Relaxed structures from a DFT study of cleavage through a sheet of Mn on Cu sites in the (111) plane of Cu (Fm-3m); 4.52 Mn per nm² or 1 per 4 primitive cells of the plane, neutral cell, cut between atomic planes 2.06 Å apart

They can include metastable forms, forms that only their symmetry keeps from distorting, and reference structures, such as a clean host or a free molecule. Many lattices were held, and may come from another functional. Learned potentials proposed many of the starting structures, and made any amorphous part.

A slab (27 Cu and 1 Mn atoms, net moment 4.6 μB), relaxed in r2SCAN with the first 4 atoms held:
28
Lattice="5.0534 0 0 2.5267 4.3764 0 0 0 24.9" pbc="T T F"
Cu 1.263 0.728 12.439
Cu 3.79 0.728 12.439
Cu 2.527 2.917 12.439
Cu 5.053 2.917 12.439
Cu 1.263 0.728 6.291
Cu 3.79 0.728 6.292
Cu 2.526 2.917 6.292
Cu 5.054 2.917 6.292
Cu 2.526 1.458 8.334
Cu 5.053 1.458 8.334
Cu 3.79 3.646 8.334
Cu 6.317 3.646 8.334
Cu 1.263 2.188 10.384
Cu 3.79 2.187 10.383
Cu 2.526 4.375 10.384
Cu 5.054 4.375 10.384
Cu 2.526 1.457 14.498
Cu 5.054 1.457 14.498
Cu 3.79 3.646 14.498
Cu 6.317 3.646 14.501
Cu 3.79 2.187 16.539
Cu 0.007 0.003 16.555
Cu 2.519 0.003 16.555
Cu 1.263 2.178 16.555
Cu 3.79 0.732 18.587
Cu 2.53 2.915 18.587
Cu 5.05 2.915 18.587
Mn 1.263 0.728 18.862

A periodic cell of the crystal with a sheet of the guest (Cu27Mn, net moment 4.4 μB), relaxed in r2SCAN with its height free:
{"group": "R-3m", "cell": {"a": 5.053, "c": 43.621}, "sites": [["Cu", "6c", 0, 0, 0.1429], ["Cu", "6c", 0, 0, 0.2856], ["Cu", "6c", 0, 0, 0.4293], ["Cu", "9e", 0, 0.5, 0], ["Cu", "18h", 0.0004, 0.5002, 0.857], ["Cu", "18h", 0.0006, 0.5003, 0.4289], ["Cu", "18h", 0.0022, 0.5011, 0.2848], ["Mn", "3a", 0, 0, 0]]}
